Relaxed structures: P-3m1 MgBr2(0001) on Fm-3m LiF(100)

3 cells of MgBr2(0001) on 5 of LiF(100), with [11-20] along [001]; the film is strained by +3.7% and −0.2% in the plane and −0.7% along its normal. The learned potential PET-MAD placed the film on the substrate, for up to three pairs of terminations. DFT then relaxed up to 6 Å on each side of the interface, with the rest of the substrate held and the rest of the film rigid, and the same atoms of each slab alone.

The interface (18 Br, 45 F, 45 Li and 9 Mg atoms), relaxed in r2SCAN+rVV10:
117
Lattice="2.8046 2.8046 0 -8.4139 5.6093 0 0 0 48" pbc="T T F"
F -1.398 1.402 6.745
F -4.202 4.207 6.745
F -1.398 4.207 6.745
F -7.007 7.011 6.745
F -4.202 7.011 6.745
Li -2.803 2.803 6.827
Li 0.001 2.803 6.827
Li -5.608 5.607 6.827
Li -2.803 5.607 6.827
Li -5.608 8.412 6.827
Li -1.398 1.404 8.76
F -2.802 2.804 8.771
F 0.003 2.804 8.771
Li -4.203 4.209 8.76
Li -1.398 4.209 8.76
F -8.411 5.609 8.771
F -5.607 5.609 8.771
F -2.802 5.609 8.771
Li -7.007 7.013 8.76
Li -4.203 7.013 8.76
Li 0 0 10.76
F -1.402 1.402 10.76
F 1.402 1.402 10.76
Li -2.805 2.805 10.76
Li 0 2.805 10.76
F -4.207 4.207 10.76
F -1.402 4.207 10.76
Li -5.609 5.609 10.76
Li -2.805 5.609 10.76
F -4.207 7.012 10.76
F 0 0 12.743
Li -1.402 1.402 12.743
Li 1.402 1.402 12.743
F -2.805 2.805 12.743
F 0 2.805 12.743
Li -4.207 4.207 12.743
Li -1.402 4.207 12.743
F -5.609 5.609 12.743
F -2.805 5.609 12.743
Li -4.207 7.012 12.743
Li 0 0 14.726
F -1.402 1.402 14.726
F 1.402 1.402 14.726
Li -2.805 2.805 14.726
Li 0 2.805 14.726
F -4.207 4.207 14.726
F -1.402 4.207 14.726
Li -5.609 5.609 14.726
Li -2.805 5.609 14.726
F -4.207 7.012 14.726
F 0 0 16.71
Li -1.402 1.402 16.71
Li 1.402 1.402 16.71
F -2.805 2.805 16.71
F 0 2.805 16.71
Li -4.207 4.207 16.71
Li -1.402 4.207 16.71
F -5.609 5.609 16.71
F -2.805 5.609 16.71
Li -4.207 7.012 16.71
Li -0.002 0.003 18.698
F -1.405 1.405 18.703
F 1.401 1.406 18.7
Li -2.807 2.806 18.702
Li -0.003 2.807 18.701
F -4.207 4.207 18.703
F -1.404 4.208 18.704
Li -5.61 5.611 18.698
Li -2.805 5.61 18.701
F -4.207 7.013 18.7
F -0.003 0.008 20.683
Li -1.408 1.407 20.704
Li 1.401 1.408 20.696
F -2.809 2.807 20.699
F -0.005 2.809 20.694
Li -4.209 4.209 20.704
Li -1.407 4.208 20.709
F -5.608 5.612 20.683
F -2.806 5.611 20.694
Li -4.208 7.017 20.695
Li 0 0.007 22.634
Li -5.611 5.617 22.636
F -1.404 1.402 22.718
Li -2.812 2.806 22.665
Li -0.003 2.805 22.653
F -4.216 4.214 22.72
F -1.412 4.205 22.712
Li -2.812 5.615 22.652
F -7.005 7.016 22.687
F -4.21 7.026 22.684
Br 0.477 1.506 25.896
Br -3.252 2.446 25.89
Br -4.2 6.169 25.898
Mg -1.081 3.065 27.374
Mg -4.818 3.999 27.375
Mg -5.757 7.74 27.379
Br 1.093 3.69 28.855
Br -2.636 4.629 28.853
Br -6.382 5.561 28.854
Br 0.42 1.581 32.103
Br -3.319 2.516 32.103
Br -4.254 6.256 32.103
Mg -1.138 3.14 33.579
Mg -4.878 4.075 33.579
Mg -5.813 7.814 33.579
Br 1.043 3.763 35.054
Br -2.697 4.698 35.054
Br -6.436 5.633 35.054
Br 0.403 1.596 38.289
Br -3.336 2.531 38.289
Br -4.271 6.271 38.289
Mg -1.161 3.155 39.764
Mg -4.9 4.09 39.764
Mg -5.835 7.83 39.764
Br 1.022 3.783 41.248
Br -2.718 4.717 41.248
Br -6.457 5.652 41.248

The strained slab of P-3m1 MgBr2(0001) alone (18 Br and 9 Mg atoms), relaxed in r2SCAN+rVV10:
27
Lattice="2.8046 2.8046 0 -8.4139 5.6093 0 0 0 28.8" pbc="T T F"
Br 0.454 1.575 6.734
Br -3.286 2.507 6.734
Br -4.22 6.248 6.733
Mg -1.109 3.138 8.215
Mg -4.848 4.072 8.214
Mg -5.782 7.811 8.215
Br 1.069 3.76 9.689
Br -2.67 4.697 9.688
Br -6.408 5.63 9.688
Br 0.422 1.6 12.922
Br -3.317 2.535 12.922
Br -4.252 6.274 12.922
Mg -1.136 3.159 14.398
Mg -4.876 4.093 14.398
Mg -5.811 7.833 14.398
Br 1.045 3.782 15.874
Br -2.695 4.717 15.874
Br -6.434 5.652 15.874
Br 0.405 1.615 19.109
Br -3.334 2.55 19.109
Br -4.269 6.29 19.109
Mg -1.159 3.174 20.583
Mg -4.898 4.109 20.583
Mg -5.833 7.849 20.583
Br 1.024 3.801 22.067
Br -2.716 4.736 22.067
Br -6.455 5.671 22.067
